Relaxed structures from a DFT study of S at the coincidence interface of Rh(111) with Ti(0001)

They can include metastable forms and reference structures, such as a clean host or a free molecule. Learned potentials proposed many of the starting structures, and made any amorphous part.

A periodic cell (Rh96STi52), relaxed in r2SCAN with the first 29 atoms held:
149
Lattice="10.749 0 0 -5.3745 9.3089 0 -5.3745 3.103 22.1486" pbc="T T T"
Ti -4.969 7.659 18.939
Ti -3.785 2.795 19.011
Ti -0.864 3.446 18.991
Ti 2.001 4.011 18.991
Ti 4.849 4.749 19.002
Ti -2.893 5.594 19.023
Ti 0.08 6.21 18.991
Ti 2.954 6.893 19.023
Ti -1.983 8.308 19.002
Ti 0.976 9.065 19.011
Ti -7.024 9.92 19.002
Ti -4.219 10.489 19.023
Ti -1.349 11.116 19.011
Rh 0.406 4.556 21.026
Rh -6.277 6.887 21.047
Rh -3.647 6.912 21.047
Rh -4.983 9.177 21.047
Rh -2.258 4.454 21.055
Rh -4.87 4.568 21.092
Rh 3.139 4.638 21.051
Rh -1.033 6.882 21.051
Rh 1.65 6.914 21.055
Rh -7.695 9.118 21.092
Rh -2.342 9.29 21.092
Rh -6.264 11.456 21.051
Rh -3.549 11.609 21.055
Rh 0.303 9.237 21.178
Rh -8.971 11.435 21.178
Rh -0.864 11.614 21.178
Rh 1.773 0.636 1.206
Rh 4.451 0.647 1.177
Rh 7.121 0.686 1.184
Rh 9.812 0.703 1.214
Rh 0.414 2.989 1.181
Rh 3.089 2.963 1.176
Rh 5.755 2.978 1.183
Rh 8.441 3.002 1.183
Rh -0.951 5.305 1.181
Rh 1.739 5.329 1.181
Rh 4.397 5.303 1.21
Rh 7.082 5.305 1.209
Rh -2.257 7.616 1.207
Rh 5.777 7.645 1.247
Rh 0.423 7.657 1.179
Rh 3.098 7.683 1.209
Rh -0.943 2.22 3.377
Rh 1.745 2.196 3.374
Rh 4.425 2.192 3.367
Rh 7.114 2.211 3.374
Rh -2.291 4.531 3.378
Rh 0.396 4.53 3.373
Rh 3.072 4.52 3.368
Rh 5.761 4.522 3.377
Rh -0.935 6.849 3.37
Rh -3.626 6.85 3.383
Rh 1.742 6.862 3.369
Rh 4.424 6.86 3.381
Rh -4.966 9.193 3.385
Rh -2.275 9.174 3.369
Rh 0.406 9.186 3.366
Rh 3.09 9.205 3.377
Rh 4.428 3.742 5.543
Rh 1.741 3.752 5.548
Rh 0.383 6.08 5.547
Rh 3.07 6.083 5.534
Rh 5.771 6.064 5.541
Rh -0.952 8.399 5.546
Rh 1.726 8.417 5.541
Rh 4.434 8.411 5.539
Rh 0.412 1.423 5.555
Rh 3.094 1.42 5.555
Rh 5.772 1.417 5.553
Rh 8.466 1.421 5.56
Rh -0.943 3.741 5.563
Rh 7.116 3.73 5.561
Rh -2.293 6.059 5.557
Rh -3.622 8.397 5.551
Rh 0.414 2.967 7.742
Rh 3.073 2.972 7.724
Rh -3.638 5.251 7.731
Rh 1.702 5.308 7.704
Rh 4.403 5.299 7.694
Rh -4.978 7.608 7.694
Rh -2.305 7.58 7.742
Rh 0.365 7.614 7.739
Rh 3.053 7.654 7.668
Rh -3.609 9.949 7.746
Rh -0.95 9.922 7.739
Rh -6.279 9.954 7.732
Rh -2.27 2.951 7.759
Rh 5.764 2.958 7.75
Rh -0.957 5.276 7.754
Rh 1.75 9.957 7.756
Rh 4.361 6.887 9.83
Rh 3.035 4.569 9.885
Rh 1.715 6.96 9.941
Rh -0.845 2.14 10.048
Rh 4.445 2.13 9.993
Rh 0.364 4.495 10.017
Rh 5.653 4.476 10.011
Rh -3.714 6.726 9.968
Rh -4.881 9.098 9.963
Rh -2.24 9.087 10.021
Rh 0.404 9.203 10.049
Rh 3.138 9.236 9.998
Rh 1.822 2.172 10.057
Rh 7.084 2.173 10.056
Rh -2.321 4.419 10.05
Rh -1.011 6.772 10.077
Ti 3.739 3.525 11.904
Ti 1.504 5.725 11.874
Ti 4.94 6.517 11.951
Ti -2.141 2.233 12.096
Ti 0.709 2.911 12.098
Ti -3.964 4.389 12.073
Ti -1.226 5.123 12.147
Ti -3.118 7.391 12.11
Ti -0.346 8.012 12.097
Ti 2.438 8.63 12.095
Ti -5.507 9.458 12.131
Ti -2.559 10.151 12.122
Ti 0.411 10.839 12.171
S 3.35 5.392 13.232
Ti -3.688 2.724 14.433
Ti -0.857 3.396 14.383
Ti -2.911 5.595 14.377
Ti 0 6.314 14.385
Ti -4.889 7.738 14.359
Ti -1.997 8.441 14.413
Ti 0.859 9.176 14.422
Ti -7.066 9.909 14.414
Ti -4.16 10.555 14.398
Ti -1.257 11.255 14.429
Ti 1.984 4.03 14.515
Ti 5.09 4.723 14.564
Ti 2.9 7.153 14.58
Ti 3.711 3.553 16.749
Ti -1.23 5.093 16.737
Ti 1.639 5.769 16.741
Ti -6.154 6.48 16.709
Ti -3.284 7.221 16.7
Ti -0.379 7.95 16.74
Ti -5.421 9.331 16.694
Ti -2.543 10.053 16.714
Ti 0.762 2.846 16.765
Ti -4.052 4.378 16.755
Ti 2.489 8.686 16.765
Ti 0.391 10.81 16.768
Ti -7.469 11.505 16.762

A periodic cell (Rh95STi52), relaxed in r2SCAN with the first 29 atoms held:
148
Lattice="10.749 0 0 -5.3745 9.3089 0 -5.3745 3.103 22.1486" pbc="T T T"
Ti -4.969 7.659 18.939
Ti -3.785 2.795 19.011
Ti -0.864 3.446 18.991
Ti 2.001 4.011 18.991
Ti 4.849 4.749 19.002
Ti -2.893 5.594 19.023
Ti 0.08 6.21 18.991
Ti 2.954 6.893 19.023
Ti -1.983 8.308 19.002
Ti 0.976 9.065 19.011
Ti -7.024 9.92 19.002
Ti -4.219 10.489 19.023
Ti -1.349 11.116 19.011
Rh 0.406 4.556 21.026
Rh -6.277 6.887 21.047
Rh -3.647 6.912 21.047
Rh -4.983 9.177 21.047
Rh -2.258 4.454 21.055
Rh -4.87 4.568 21.092
Rh 3.139 4.638 21.051
Rh -1.033 6.882 21.051
Rh 1.65 6.914 21.055
Rh -7.695 9.118 21.092
Rh -2.342 9.29 21.092
Rh -6.264 11.456 21.051
Rh -3.549 11.609 21.055
Rh 0.303 9.237 21.178
Rh -8.971 11.435 21.178
Rh -0.864 11.614 21.178
Rh 1.768 0.706 1.221
Rh 4.447 0.723 1.197
Rh 7.116 0.757 1.194
Rh 9.809 0.766 1.219
Rh 3.081 3.036 1.194
Rh 0.41 3.055 1.191
Rh 5.745 3.054 1.194
Rh 8.437 3.07 1.187
Rh -0.951 5.375 1.192
Rh 1.732 5.398 1.193
Rh 4.385 5.377 1.224
Rh 7.076 5.379 1.22
Rh -2.259 7.692 1.225
Rh 0.417 7.729 1.195
Rh 3.09 7.752 1.22
Rh 5.769 7.714 1.261
Rh -0.952 2.328 3.391
Rh 1.735 2.311 3.393
Rh 4.418 2.316 3.388
Rh 7.11 2.331 3.373
Rh -2.301 4.634 3.378
Rh 0.392 4.64 3.392
Rh 3.064 4.641 3.399
Rh 5.748 4.643 3.398
Rh -3.64 6.958 3.407
Rh -0.938 6.955 3.388
Rh 1.738 6.973 3.4
Rh 4.409 6.971 3.413
Rh -4.985 9.301 3.406
Rh -2.286 9.285 3.388
Rh 0.403 9.301 3.388
Rh 3.079 9.312 3.4
Rh -0.953 8.539 5.544
Rh 0.386 1.575 5.574
Rh 3.087 1.57 5.563
Rh 5.771 1.578 5.562
Rh 8.435 1.582 5.576
Rh -0.961 3.887 5.583
Rh 1.733 3.892 5.584
Rh 4.421 3.902 5.584
Rh 7.103 3.901 5.578
Rh -2.301 6.199 5.566
Rh 0.376 6.208 5.588
Rh 3.06 6.226 5.588
Rh 5.751 6.234 5.589
Rh -3.646 8.551 5.56
Rh 1.714 8.554 5.587
Rh 4.399 8.568 5.583
Rh -2.34 7.741 7.717
Rh -0.926 10.159 7.739
Rh -2.315 3.165 7.789
Rh 0.403 3.152 7.776
Rh 3.083 3.181 7.777
Rh 5.754 3.177 7.781
Rh -0.96 5.44 7.781
Rh -3.681 5.491 7.784
Rh 1.719 5.472 7.794
Rh 4.387 5.505 7.777
Rh -5.043 7.842 7.758
Rh 0.389 7.757 7.764
Rh 3.031 7.814 7.779
Rh 1.723 10.132 7.78
Rh -6.354 10.161 7.762
Rh -3.642 10.155 7.764
S -1.961 9.114 9.439
Rh 1.834 2.42 10.018
Rh -3.766 7.179 10.047
Rh 4.344 7.206 10.047
Rh -5.003 9.528 9.969
Rh 4.479 2.425 10.078
Rh 7.079 2.422 10.084
Rh -0.974 2.466 10.067
Rh -2.409 4.734 10.079
Rh 0.382 4.705 10.096
Rh 3.083 4.791 10.096
Rh 5.724 4.809 10.075
Rh -1.071 6.995 10.118
Rh 1.659 7.064 10.107
Rh 0.319 9.347 10.105
Rh 3.038 9.495 10.073
Ti -2.518 9.728 11.57
Ti 0.768 2.604 12.11
Ti 3.625 3.316 12.121
Ti -4.086 3.983 12.148
Ti -1.141 4.798 12.126
Ti 1.686 5.495 12.149
Ti 4.601 6.07 12.11
Ti 2.581 8.309 12.111
Ti -5.334 8.871 12.133
Ti -2.046 1.892 12.167
Ti -3.168 6.816 12.202
Ti -0.222 7.693 12.217
Ti 0.464 10.533 12.176
Ti -2.025 8.252 14.334
Ti -4.027 10.28 14.29
Ti -0.8 3.168 14.429
Ti 2.073 3.885 14.407
Ti 4.982 4.547 14.398
Ti -2.85 5.255 14.429
Ti 0.008 6.031 14.419
Ti 2.937 6.733 14.367
Ti -4.959 7.398 14.43
Ti -6.95 9.624 14.399
Ti -1.238 10.985 14.367
Ti -3.7 2.444 14.452
Ti 0.941 8.918 14.466
Ti 0.813 2.759 16.732
Ti 3.744 3.472 16.736
Ti -4.117 4.298 16.73
Ti 1.681 5.671 16.743
Ti -6.206 6.334 16.706
Ti -3.247 7.113 16.681
Ti -0.399 7.844 16.736
Ti 2.561 8.492 16.713
Ti -5.373 9.279 16.69
Ti -2.52 9.943 16.662
Ti -7.481 11.393 16.748
Ti -1.233 4.965 16.755
Ti 0.399 10.693 16.772

A periodic cell (Rh95STi52), relaxed in r2SCAN with the first 29 atoms held:
148
Lattice="10.749 0 0 -5.3745 9.3089 0 -5.3745 3.103 22.1486" pbc="T T T"
Ti -4.969 7.659 18.939
Ti -3.785 2.795 19.011
Ti -0.864 3.446 18.991
Ti 2.001 4.011 18.991
Ti 4.849 4.749 19.002
Ti -2.893 5.594 19.023
Ti 0.08 6.21 18.991
Ti 2.954 6.893 19.023
Ti -1.983 8.308 19.002
Ti 0.976 9.065 19.011
Ti -7.024 9.92 19.002
Ti -4.219 10.489 19.023
Ti -1.349 11.116 19.011
Rh 0.406 4.556 21.026
Rh -6.277 6.887 21.047
Rh -3.647 6.912 21.047
Rh -4.983 9.177 21.047
Rh -2.258 4.454 21.055
Rh -4.87 4.568 21.092
Rh 3.139 4.638 21.051
Rh -1.033 6.882 21.051
Rh 1.65 6.914 21.055
Rh -7.695 9.118 21.092
Rh -2.342 9.29 21.092
Rh -6.264 11.456 21.051
Rh -3.549 11.609 21.055
Rh 0.303 9.237 21.178
Rh -8.971 11.435 21.178
Rh -0.864 11.614 21.178
Rh 1.73 0.685 1.22
Rh 4.407 0.703 1.2
Rh 7.075 0.739 1.195
Rh 9.765 0.749 1.222
Rh 0.371 3.038 1.194
Rh 3.044 3.018 1.191
Rh 5.707 3.035 1.191
Rh 8.396 3.052 1.189
Rh -0.986 5.356 1.193
Rh 1.697 5.383 1.194
Rh 4.348 5.361 1.22
Rh 7.042 5.357 1.217
Rh -2.292 7.671 1.228
Rh 0.382 7.71 1.196
Rh 3.052 7.736 1.219
Rh 5.732 7.694 1.257
Rh -1.019 2.303 3.388
Rh 1.675 2.284 3.383
Rh 4.359 2.287 3.387
Rh 7.038 2.299 3.385
Rh -2.36 4.614 3.396
Rh 0.333 4.616 3.394
Rh 3.005 4.615 3.395
Rh 5.692 4.616 3.383
Rh -3.698 6.922 3.394
Rh -0.996 6.931 3.398
Rh 1.678 6.948 3.402
Rh 4.351 6.946 3.406
Rh -5.043 9.272 3.399
Rh -2.343 9.251 3.395
Rh 0.339 9.27 3.396
Rh 3.015 9.287 3.398
Rh 3.005 1.529 5.547
Rh 0.305 1.541 5.551
Rh 5.67 1.535 5.586
Rh 8.347 1.55 5.575
Rh -1.036 3.858 5.579
Rh 1.66 3.859 5.577
Rh 4.344 3.866 5.577
Rh 7.01 3.864 5.578
Rh -2.383 6.172 5.579
Rh 0.308 6.178 5.591
Rh 2.989 6.193 5.59
Rh 5.672 6.189 5.576
Rh -3.722 8.495 5.554
Rh -1.04 8.5 5.586
Rh 1.636 8.522 5.585
Rh 4.322 8.533 5.576
Rh -5.124 7.787 7.743
Rh -3.755 10.04 7.685
Rh -6.484 10.126 7.741
Rh -2.423 3.134 7.771
Rh 0.286 3.131 7.783
Rh 3.005 3.142 7.765
Rh 5.65 3.11 7.784
Rh -3.776 5.441 7.778
Rh -1.053 5.424 7.775
Rh 1.631 5.457 7.797
Rh 4.297 5.471 7.784
Rh -2.413 7.713 7.762
Rh 0.269 7.744 7.798
Rh 2.936 7.783 7.772
Rh -1.049 10.039 7.777
Rh 1.593 10.09 7.793
S 1.978 2.069 9.473
Rh -5.179 9.496 9.934
Rh -1.129 2.472 10.008
Rh 0.315 4.69 10.033
Rh -3.914 7.004 10.023
Rh 4.233 2.31 10.144
Rh 6.913 2.42 10.087
Rh -2.506 4.702 10.065
Rh 5.582 4.676 10.081
Rh -1.149 6.947 10.082
Rh 1.569 7.048 10.114
Rh 4.237 7.166 10.052
Rh -2.517 9.245 10.095
Rh 0.194 9.316 10.109
Rh 2.897 9.481 10.064
Rh 2.979 4.736 10.154
Ti 1.085 2.638 11.537
Ti -1 4.827 12.083
Ti 4.79 6.166 12.11
Ti -2.935 7.02 12.127
Ti 2.717 8.292 12.119
Ti -5.107 8.975 12.139
Ti 0.776 10.583 12.144
Ti -1.786 1.849 12.152
Ti 4.015 3.442 12.219
Ti -3.861 4.136 12.168
Ti 1.809 5.525 12.158
Ti -0.137 7.738 12.156
Ti -2.051 9.908 12.254
Ti -0.565 3.207 14.327
Ti 2.218 3.849 14.347
Ti -3.972 10.445 14.299
Ti -3.49 2.521 14.422
Ti -2.68 5.359 14.405
Ti 0.16 6.101 14.412
Ti 3.095 6.755 14.381
Ti -4.764 7.454 14.399
Ti -1.902 8.226 14.441
Ti 1.022 8.946 14.402
Ti -6.878 9.616 14.408
Ti 5.154 4.654 14.455
Ti -0.965 11.099 14.494
Ti 0.88 2.806 16.701
Ti 3.776 3.521 16.748
Ti -4.05 4.295 16.731
Ti -1.177 4.981 16.743
Ti 1.757 5.663 16.736
Ti -6.125 6.397 16.714
Ti -3.215 7.111 16.707
Ti -0.32 7.873 16.743
Ti 2.587 8.508 16.712
Ti -5.297 9.281 16.675
Ti -2.483 9.979 16.703
Ti -7.38 11.442 16.736
Ti 0.514 10.704 16.776

A periodic cell (Rh95STi52), relaxed in r2SCAN with the first 29 atoms held:
148
Lattice="10.749 0 0 -5.3745 9.3089 0 -5.3745 3.103 22.1486" pbc="T T T"
Ti -4.969 7.659 18.939
Ti -3.785 2.795 19.011
Ti -0.864 3.446 18.991
Ti 2.001 4.011 18.991
Ti 4.849 4.749 19.002
Ti -2.893 5.594 19.023
Ti 0.08 6.21 18.991
Ti 2.954 6.893 19.023
Ti -1.983 8.308 19.002
Ti 0.976 9.065 19.011
Ti -7.024 9.92 19.002
Ti -4.219 10.489 19.023
Ti -1.349 11.116 19.011
Rh 0.406 4.556 21.026
Rh -6.277 6.887 21.047
Rh -3.647 6.912 21.047
Rh -4.983 9.177 21.047
Rh -2.258 4.454 21.055
Rh -4.87 4.568 21.092
Rh 3.139 4.638 21.051
Rh -1.033 6.882 21.051
Rh 1.65 6.914 21.055
Rh -7.695 9.118 21.092
Rh -2.342 9.29 21.092
Rh -6.264 11.456 21.051
Rh -3.549 11.609 21.055
Rh 0.303 9.237 21.178
Rh -8.971 11.435 21.178
Rh -0.864 11.614 21.178
Rh 1.785 0.669 1.223
Rh 4.461 0.681 1.199
Rh 7.137 0.722 1.177
Rh 9.833 0.736 1.219
Rh 0.431 3.022 1.192
Rh 3.102 2.997 1.191
Rh 5.77 3.01 1.187
Rh 8.46 3.034 1.185
Rh -0.932 5.339 1.192
Rh 4.41 5.335 1.224
Rh 7.1 5.34 1.22
Rh 1.753 5.361 1.193
Rh -2.24 7.652 1.224
Rh 0.44 7.69 1.186
Rh 3.114 7.716 1.215
Rh 5.793 7.678 1.258
Rh -0.914 2.27 3.393
Rh 1.769 2.254 3.397
Rh 4.452 2.252 3.392
Rh 7.146 2.259 3.372
Rh -2.264 4.583 3.389
Rh 0.425 4.584 3.393
Rh 3.098 4.577 3.396
Rh 5.781 4.567 3.382
Rh -3.604 6.903 3.4
Rh -0.901 6.906 3.386
Rh 1.773 6.916 3.395
Rh 4.443 6.91 3.391
Rh -4.944 9.247 3.404
Rh -2.245 9.233 3.391
Rh 0.446 9.245 3.373
Rh 3.108 9.259 3.377
Rh -0.898 8.487 5.549
Rh 0.456 1.501 5.599
Rh 3.135 1.501 5.584
Rh 5.813 1.497 5.578
Rh 8.494 1.492 5.577
Rh -0.905 3.802 5.585
Rh 1.782 3.825 5.591
Rh 4.463 3.818 5.576
Rh 7.148 3.794 5.555
Rh -2.236 6.13 5.559
Rh 0.43 6.144 5.585
Rh 3.092 6.146 5.576
Rh 5.818 6.126 5.565
Rh -3.576 8.48 5.596
Rh 1.76 8.488 5.574
Rh 4.442 8.506 5.556
S -5.295 7.553 7.394
Rh -3.534 5.279 7.714
Rh -2.17 7.692 7.681
Rh -2.224 3.031 7.793
Rh 0.469 3.062 7.796
Rh 3.132 3.086 7.786
Rh 5.796 3.073 7.784
Rh -0.886 5.346 7.779
Rh 1.766 5.388 7.795
Rh 4.444 5.408 7.785
Rh 0.429 7.697 7.774
Rh 3.067 7.73 7.802
Rh -0.886 10.041 7.773
Rh 1.789 10.045 7.786
Rh -6.237 10.065 7.801
Rh -3.542 10.08 7.776
Rh -3.76 7.042 9.558
Rh -1.026 6.877 10.024
Rh -2.208 9.209 9.984
Rh -0.871 2.314 10.092
Rh 1.873 2.333 10.08
Rh 4.5 2.301 10.08
Rh 7.114 2.31 10.084
Rh -2.362 4.599 10.075
Rh 0.418 4.62 10.101
Rh 3.103 4.741 10.096
Rh 5.746 4.728 10.083
Rh 1.689 7.014 10.098
Rh 4.437 7.109 10.137
Rh -4.843 9.333 10.066
Rh 0.442 9.302 10.074
Rh 3.142 9.387 10.069
Ti -3.327 7.117 11.857
Ti -2.178 2.124 12.138
Ti 0.686 2.838 12.134
Ti 3.623 3.449 12.102
Ti -1.224 5.032 12.125
Ti -0.422 7.87 12.09
Ti 2.422 8.447 12.126
Ti -2.684 10.027 12.118
Ti -4.15 4.182 12.158
Ti 1.622 5.632 12.153
Ti 4.484 6.221 12.207
Ti -5.57 9.237 12.187
Ti 0.341 10.666 12.171
Ti -2.97 5.489 14.341
Ti -2.13 8.28 14.333
Ti -0.908 3.318 14.402
Ti 2.022 4 14.383
Ti -0.03 6.185 14.399
Ti 2.861 6.904 14.416
Ti -4.958 7.577 14.359
Ti 0.785 9.018 14.432
Ti -7.132 9.769 14.44
Ti -4.212 10.484 14.415
Ti -1.307 11.139 14.417
Ti -3.784 2.582 14.451
Ti 4.885 4.655 14.451
Ti 0.773 2.849 16.744
Ti 3.687 3.527 16.743
Ti -4.135 4.351 16.712
Ti -1.288 5.036 16.738
Ti 1.657 5.708 16.743
Ti -6.22 6.421 16.699
Ti -3.31 7.169 16.676
Ti -0.437 7.902 16.733
Ti 2.472 8.555 16.726
Ti -5.436 9.297 16.692
Ti -2.553 9.979 16.703
Ti 0.383 10.744 16.772
Ti -7.493 11.457 16.751

A periodic cell (Rh96STi52), relaxed in r2SCAN with the first 29 atoms held:
149
Lattice="10.749 0 0 -5.3745 9.3089 0 -5.3745 3.103 22.1486" pbc="T T T"
Ti -4.969 7.659 18.939
Ti -3.785 2.795 19.011
Ti -0.864 3.446 18.991
Ti 2.001 4.011 18.991
Ti 4.849 4.749 19.002
Ti -2.893 5.594 19.023
Ti 0.08 6.21 18.991
Ti 2.954 6.893 19.023
Ti -1.983 8.308 19.002
Ti 0.976 9.065 19.011
Ti -7.024 9.92 19.002
Ti -4.219 10.489 19.023
Ti -1.349 11.116 19.011
Rh 0.406 4.556 21.026
Rh -6.277 6.887 21.047
Rh -3.647 6.912 21.047
Rh -4.983 9.177 21.047
Rh -2.258 4.454 21.055
Rh -4.87 4.568 21.092
Rh 3.139 4.638 21.051
Rh -1.033 6.882 21.051
Rh 1.65 6.914 21.055
Rh -7.695 9.118 21.092
Rh -2.342 9.29 21.092
Rh -6.264 11.456 21.051
Rh -3.549 11.609 21.055
Rh 0.303 9.237 21.178
Rh -8.971 11.435 21.178
Rh -0.864 11.614 21.178
Rh 1.789 0.647 1.212
Rh 4.466 0.657 1.184
Rh 7.137 0.696 1.188
Rh 9.829 0.712 1.219
Rh 0.428 3.001 1.186
Rh 3.104 2.974 1.181
Rh 5.772 2.989 1.187
Rh 8.456 3.012 1.189
Rh -0.936 5.315 1.189
Rh 1.754 5.338 1.19
Rh 4.412 5.311 1.22
Rh 7.097 5.316 1.218
Rh -2.241 7.627 1.217
Rh 0.437 7.666 1.188
Rh 3.113 7.692 1.217
Rh 5.792 7.655 1.256
Rh -0.918 2.237 3.385
Rh 1.771 2.217 3.378
Rh 4.448 2.21 3.37
Rh 7.138 2.228 3.383
Rh -2.267 4.546 3.389
Rh 0.422 4.546 3.387
Rh 3.097 4.536 3.383
Rh 5.783 4.538 3.392
Rh -3.603 6.866 3.4
Rh -0.909 6.865 3.385
Rh 1.767 6.876 3.389
Rh 4.447 6.874 3.398
Rh -4.942 9.211 3.398
Rh -2.248 9.193 3.378
Rh 0.43 9.204 3.378
Rh 3.114 9.22 3.385
Rh 5.803 1.44 5.562
Rh 8.494 1.443 5.566
Rh 0.444 1.453 5.562
Rh 3.126 1.452 5.563
Rh -0.915 3.763 5.58
Rh 1.771 3.779 5.574
Rh 4.462 3.767 5.567
Rh 7.148 3.753 5.578
Rh -2.259 6.079 5.574
Rh 0.416 6.096 5.579
Rh 3.105 6.098 5.561
Rh 5.804 6.089 5.565
Rh -3.587 8.424 5.562
Rh -0.918 8.419 5.566
Rh 1.758 8.431 5.556
Rh 4.466 8.431 5.552
Rh 4.449 5.327 7.727
Rh -4.929 7.652 7.717
Rh 3.103 7.67 7.695
Rh -6.24 9.993 7.734
Rh -3.564 9.99 7.74
Rh 1.786 9.986 7.746
Rh -2.239 2.972 7.79
Rh 0.45 2.999 7.769
Rh 3.114 3.015 7.757
Rh 5.799 2.974 7.781
Rh -3.601 5.265 7.751
Rh -0.913 5.294 7.777
Rh 1.755 5.33 7.768
Rh -2.261 7.609 7.752
Rh 0.415 7.638 7.776
Rh -0.914 9.97 7.752
Rh 4.48 6.919 9.849
Rh -3.657 6.771 9.94
Rh 3.171 9.243 9.881
Rh 4.457 2.18 10.034
Rh 5.761 4.489 10.049
Rh 3.124 4.617 10.012
Rh 1.767 6.957 9.988
Rh -2.182 9.117 10.019
Rh -4.804 9.187 9.995
Rh 0.419 9.222 10.02
Rh -0.817 2.17 10.057
Rh 1.854 2.237 10.073
Rh -2.28 4.447 10.055
Rh 0.434 4.533 10.109
Rh -0.964 6.807 10.072
Rh 7.123 2.157 10.167
S 3.303 7.388 11.863
Ti -2.044 2.277 12.132
Ti 3.558 3.531 12.106
Ti -1.183 5.154 12.142
Ti 1.593 5.68 12.091
Ti 5.016 5.995 12.135
Ti -3.211 7.331 12.113
Ti -0.464 8.031 12.123
Ti -5.729 9.165 12.1
Ti 2.014 9.18 12.117
Ti -2.729 10.098 12.095
Ti 0.69 2.894 12.172
Ti -3.891 4.229 12.166
Ti 0.147 10.97 12.26
Ti 2.944 7.008 14.289
Ti -0.925 3.456 14.418
Ti 2.014 4.134 14.403
Ti -2.948 5.574 14.382
Ti -0.004 6.31 14.398
Ti -4.918 7.641 14.395
Ti -2.086 8.406 14.423
Ti -4.257 10.473 14.376
Ti -3.716 2.607 14.463
Ti 4.943 4.614 14.45
Ti 0.722 9.157 14.498
Ti -7.067 9.914 14.454
Ti -1.45 11.238 14.469
Ti 0.78 2.862 16.724
Ti -4.116 4.377 16.719
Ti -1.257 5.085 16.745
Ti 1.677 5.788 16.718
Ti -6.238 6.436 16.665
Ti -3.302 7.197 16.719
Ti 2.507 8.563 16.682
Ti -5.42 9.335 16.702
Ti -2.578 10.019 16.724
Ti 3.688 3.574 16.759
Ti -0.435 7.932 16.762
Ti 0.368 10.801 16.776
Ti -7.497 11.489 16.762

A periodic cell (Rh96STi52), relaxed in r2SCAN with the first 29 atoms held:
149
Lattice="10.749 0 0 -5.3745 9.3089 0 -5.3745 3.103 22.1486" pbc="T T T"
Ti -4.969 7.659 18.939
Ti -3.785 2.795 19.011
Ti -0.864 3.446 18.991
Ti 2.001 4.011 18.991
Ti 4.849 4.749 19.002
Ti -2.893 5.594 19.023
Ti 0.08 6.21 18.991
Ti 2.954 6.893 19.023
Ti -1.983 8.308 19.002
Ti 0.976 9.065 19.011
Ti -7.024 9.92 19.002
Ti -4.219 10.489 19.023
Ti -1.349 11.116 19.011
Rh 0.406 4.556 21.026
Rh -6.277 6.887 21.047
Rh -3.647 6.912 21.047
Rh -4.983 9.177 21.047
Rh -2.258 4.454 21.055
Rh -4.87 4.568 21.092
Rh 3.139 4.638 21.051
Rh -1.033 6.882 21.051
Rh 1.65 6.914 21.055
Rh -7.695 9.118 21.092
Rh -2.342 9.29 21.092
Rh -6.264 11.456 21.051
Rh -3.549 11.609 21.055
Rh 0.303 9.237 21.178
Rh -8.971 11.435 21.178
Rh -0.864 11.614 21.178
Rh 1.791 0.657 1.211
Rh 4.47 0.67 1.178
Rh 7.14 0.707 1.175
Rh 9.831 0.723 1.211
Rh 0.432 3.009 1.184
Rh 3.106 2.983 1.181
Rh 5.771 2.998 1.181
Rh 8.46 3.021 1.18
Rh -0.932 5.325 1.183
Rh 1.755 5.347 1.183
Rh 4.411 5.321 1.213
Rh 7.099 5.326 1.21
Rh -2.237 7.64 1.21
Rh 0.441 7.678 1.175
Rh 3.114 7.702 1.208
Rh 5.792 7.666 1.249
Rh 1.772 2.233 3.382
Rh 4.454 2.225 3.371
Rh 7.143 2.239 3.364
Rh -0.914 2.251 3.378
Rh -2.261 4.56 3.373
Rh 0.427 4.562 3.38
Rh 3.095 4.554 3.375
Rh 5.784 4.554 3.373
Rh -3.598 6.883 3.379
Rh -0.899 6.883 3.369
Rh 1.77 6.895 3.375
Rh 4.445 6.894 3.383
Rh -4.941 9.229 3.387
Rh -2.242 9.21 3.375
Rh 0.44 9.218 3.359
Rh 3.115 9.237 3.374
Rh 5.813 1.461 5.547
Rh 4.459 3.79 5.547
Rh 7.153 3.767 5.539
Rh -2.246 6.102 5.537
Rh 3.1 6.128 5.546
Rh 5.8 6.112 5.524
Rh -0.898 8.446 5.55
Rh -3.578 8.451 5.532
Rh 4.457 8.458 5.54
Rh 0.448 1.47 5.565
Rh 3.137 1.47 5.56
Rh 8.501 1.461 5.56
Rh -0.906 3.779 5.569
Rh 1.777 3.796 5.571
Rh 0.425 6.116 5.565
Rh 1.767 8.451 5.554
Rh -4.921 7.687 7.643
Rh 5.803 3.014 7.734
Rh -3.592 5.295 7.664
Rh -0.906 5.317 7.75
Rh 4.429 5.37 7.685
Rh -2.235 7.65 7.689
Rh 3.099 7.692 7.725
Rh -6.24 10.003 7.742
Rh -3.548 10.019 7.737
Rh 1.792 10 7.749
Rh -2.225 2.994 7.764
Rh 0.456 3.018 7.771
Rh 3.131 3.037 7.76
Rh 1.759 5.353 7.763
Rh 0.427 7.655 7.767
Rh -0.884 9.999 7.756
Rh -3.621 6.839 9.766
Rh 5.739 4.609 9.881
Rh 4.495 7.022 9.857
Rh 7.139 2.23 10.023
Rh -2.305 4.503 10.032
Rh 3.092 4.664 10.02
Rh -0.96 6.83 10.04
Rh -4.789 9.197 9.967
Rh -2.152 9.173 9.981
Rh 3.166 9.3 10.032
Rh -0.811 2.196 10.074
Rh 4.519 2.247 10.093
Rh 1.879 2.264 10.058
Rh 0.425 4.558 10.081
Rh 1.768 6.971 10.083
Rh 0.478 9.248 10.051
Ti 4.257 6.232 11.925
Ti -3.157 7.404 11.877
Ti -4.207 4.098 11.955
Ti -2.188 2.183 12.108
Ti 0.677 2.877 12.139
Ti 3.584 3.459 12.091
Ti -1.24 5.047 12.085
Ti 1.534 5.646 12.138
Ti -0.352 7.902 12.107
Ti 2.41 8.534 12.142
Ti -5.599 9.409 12.085
Ti -2.643 10.122 12.095
Ti 0.329 10.657 12.186
S -4.54 6.063 13.17
Ti -3.795 2.614 14.431
Ti -0.875 3.357 14.395
Ti 2.021 4.029 14.389
Ti -0.056 6.204 14.4
Ti 2.816 6.912 14.39
Ti -2.05 8.392 14.379
Ti 0.802 9.051 14.447
Ti -7.107 9.857 14.419
Ti -4.206 10.501 14.381
Ti -1.315 11.196 14.433
Ti 4.838 4.689 14.489
Ti -2.827 5.43 14.559
Ti -5.092 7.787 14.563
Ti -4.169 4.327 16.725
Ti 1.657 5.74 16.745
Ti -6.268 6.414 16.704
Ti -3.274 7.213 16.694
Ti -0.431 7.902 16.738
Ti 2.515 8.569 16.712
Ti -5.458 9.421 16.739
Ti -2.577 9.998 16.71
Ti -7.522 11.504 16.746
Ti 0.782 2.858 16.753
Ti 3.673 3.528 16.763
Ti -1.212 5.032 16.778
Ti 0.381 10.749 16.773
